Relaxed crystal structures

Cs2KRuF6 (Fm-3m), relaxed in r2SCAN:
{"group": "Fm-3m", "cell": {"a": 9.097}, "sites": [["Cs", "8c", 0.25, 0.25, 0.25], ["K", "4a", 0, 0, 0], ["Ru", "4b", 0.5, 0.5, 0.5], ["F", "24e", 0.2794, 0, 0]]}

CsKSn2F6 (Fm-3m), relaxed in r2SCAN:
{"group": "Fm-3m", "cell": {"a": 9.401}, "sites": [["Sn", "8c", 0.25, 0.25, 0.25], ["K", "4a", 0, 0, 0], ["Cs", "4b", 0.5, 0.5, 0.5], ["F", "24d", 0, 0.25, 0.25]]}

KSnF3 (Pnma), no spin, relaxed in r2SCAN:
{"group": "Pnma", "cell": {"a": 6.567, "b": 9.004, "c": 6.328}, "sites": [["K", "4c", 0.0529, 0.25, 0.982], ["Sn", "4b", 0, 0, 0.5], ["F", "4c", 0.446, 0.25, 0.1134], ["F", "8d", 0.2937, 0.061, 0.7028]]}

CsKHg2F6 (Fm-3m), relaxed in r2SCAN:
{"group": "Fm-3m", "cell": {"a": 9.108}, "sites": [["Hg", "8c", 0.25, 0.25, 0.25], ["K", "4a", 0, 0, 0], ["Cs", "4b", 0.5, 0.5, 0.5], ["F", "24d", 0, 0.25, 0.25]]}

CsKCa2F6 (Fm-3m), no spin, relaxed in r2SCAN:
{"group": "Fm-3m", "cell": {"a": 8.939}, "sites": [["Ca", "8c", 0.25, 0.25, 0.25], ["K", "4a", 0, 0, 0], ["Cs", "4b", 0.5, 0.5, 0.5], ["F", "24d", 0, 0.25, 0.25]]}

CsKHg2F6 (P63/mmc), relaxed in r2SCAN:
{"group": "P6_3/mmc", "cell": {"a": 6.388, "c": 11.178}, "sites": [["Cs", "2a", 0, 0, 0], ["K", "2d", "1/3", "2/3", 0.75], ["Hg", "4f", "1/3", "2/3", 0.1153], ["F", "6g", 0.5, 0, 0], ["F", "6h", 0.173, 0.346, 0.25]]}

CsHgF3 (P63/mmc), no spin, relaxed in r2SCAN:
{"group": "P6_3/mmc", "cell": {"a": 6.497, "c": 11.161}, "sites": [["Cs", "2a", 0, 0, 0], ["Cs", "2d", "1/3", "2/3", 0.75], ["Hg", "4f", "1/3", "2/3", 0.1134], ["F", "6g", 0.5, 0, 0], ["F", "6h", 0.1767, 0.3534, 0.25]]}

CsKTl2F6 (Fm-3m), relaxed in r2SCAN:
{"group": "Fm-3m", "cell": {"a": 9.356}, "sites": [["Tl", "8c", 0.25, 0.25, 0.25], ["K", "4a", 0, 0, 0], ["Cs", "4b", 0.5, 0.5, 0.5], ["F", "24d", 0, 0.25, 0.25]]}

CsKTl2F6 (F-43m), no spin, relaxed in r2SCAN:
{"group": "F-43m", "cell": {"a": 9.509}, "sites": [["Tl", "4a", 0, 0, 0], ["Tl", "4b", 0.5, 0.5, 0.5], ["K", "4c", 0.25, 0.25, 0.25], ["Cs", "4d", 0.75, 0.75, 0.75], ["F", "24f", 0.2281, 0, 0]]}

CsKHg2F6 (P4/mmm), relaxed in r2SCAN:
{"group": "P4/mmm", "cell": {"a": 4.548, "c": 9.093}, "sites": [["K", "1a", 0, 0, 0], ["Cs", "1b", 0, 0, 0.5], ["Hg", "2h", 0.5, 0.5, 0.2475], ["F", "1c", 0.5, 0.5, 0], ["F", "1d", 0.5, 0.5, 0.5], ["F", "4i", 0, 0.5, 0.2378]]}
